Relaxed structures: InP/In0.75Ga0.25As0.625P0.375 on InP(110)

Each layer is strained to the substrate's lattice, and an alloy is one quasirandom cell.

A superlattice of the two layers (As20Ga8In56P44), relaxed in r2SCAN:
128
Lattice="8.3226 0 0 0 11.77 0 0 0 33.3686" pbc="T T T"
P 2.069 10.174 0.887
P 2.074 4.355 0.964
In 0.037 5.899 0.963
In 4.127 5.865 1.033
P 6.246 10.3 1.006
In 0.035 11.733 1.032
In 4.121 11.723 1.007
P 6.251 4.471 1.06
P 0.005 1.428 3.109
P 4.154 1.426 3.088
In 2.077 2.904 3.068
In 6.243 2.903 3.072
P 0.005 7.337 3.069
P 4.154 7.342 3.101
In 2.078 8.809 3.054
In 6.242 8.807 3.076
P 2.08 4.385 5.145
In 8.318 5.853 5.148
P 2.08 10.274 5.144
P 6.239 4.375 5.158
In 4.163 5.854 5.168
P 6.24 10.265 5.17
In 4.162 11.742 5.177
In 8.319 11.737 5.188
In 2.079 2.916 7.233
In 6.241 2.915 7.245
P 4.16 7.325 7.248
P 8.321 7.321 7.237
In 2.079 8.795 7.225
In 6.241 8.794 7.248
P 4.16 1.444 7.253
P 8.321 1.444 7.256
P 2.079 4.387 9.316
P 6.241 4.39 9.321
In 0 5.859 9.329
In 4.159 5.856 9.328
P 2.079 10.261 9.315
P 6.242 10.264 9.332
In 0 11.736 9.329
In 4.159 11.736 9.329
P 0.001 1.447 11.4
P 4.159 1.446 11.404
In 2.079 2.921 11.398
In 6.242 2.916 11.397
P 0.001 7.316 11.425
P 4.159 7.32 11.412
In 2.079 8.79 11.399
In 6.242 8.787 11.412
P 2.081 4.382 13.489
P 6.241 4.384 13.481
In 4.162 5.854 13.5
In 8.321 5.853 13.524
P 2.081 10.27 13.474
P 6.241 10.27 13.485
In 4.162 11.736 13.477
In 8.321 11.73 13.464
P 8.317 1.419 15.544
In 2.077 2.878 15.546
In 6.245 2.888 15.537
P 4.167 1.419 15.567
P 4.169 7.36 15.558
P 8.315 7.352 15.598
In 2.078 8.8 15.554
In 6.245 8.829 15.585
In 8.278 11.769 17.65
As 2.071 4.408 17.667
As 6.251 4.4 17.674
In 4.164 5.934 17.656
In 8.32 5.969 17.742
As 2.076 10.245 17.747
P 6.25 10.238 17.713
In 4.209 11.759 17.676
As 4.179 1.481 19.831
As 8.308 1.487 19.805
In 2.082 3.016 19.872
In 6.245 3.08 19.928
As 4.174 7.278 19.908
In 2.041 8.774 19.931
In 6.282 8.832 19.862
P 8.311 7.283 19.951
P 6.262 4.671 21.941
Ga 4.188 5.907 21.944
P 6.253 10.331 21.916
In 0.035 11.739 21.916
In 4.122 11.711 21.934
As 2.072 4.552 22.012
Ga 8.309 5.979 21.957
P 2.063 10.211 22.029
In 6.248 3.065 23.923
P 0.082 7.4 23.894
As 4.08 7.413 23.885
Ga 2.027 8.787 23.919
As 0.086 1.59 23.957
As 4.078 1.589 23.963
Ga 2.076 3.023 23.963
In 6.288 8.844 23.962
In 8.316 0.002 26.042
As 2.065 4.371 26.004
As 2.067 10.156 25.993
In 4.171 11.747 26.042
As 6.262 4.487 26.095
In 4.126 5.943 26.051
In 0.042 6.008 26.059
P 6.257 10.274 26.072
As 4.174 1.465 28.201
As 8.314 1.469 28.205
In 2.08 3.003 28.233
In 6.286 8.849 28.208
In 6.249 3.069 28.289
As 4.168 7.305 28.284
P 8.319 7.301 28.28
In 2.038 8.8 28.269
P 6.262 4.669 30.303
Ga 4.186 5.911 30.299
Ga 8.312 5.984 30.278
P 6.254 10.326 30.282
In 0.031 11.746 30.328
In 4.126 11.718 30.318
As 2.072 4.556 30.361
P 2.063 10.217 30.384
P 0.09 7.38 32.225
As 4.07 1.614 32.334
Ga 2.079 3.063 32.347
In 6.245 3.09 32.313
As 4.072 7.385 32.26
Ga 2.03 8.798 32.286
In 6.285 8.813 32.309
As 0.091 1.616 32.356
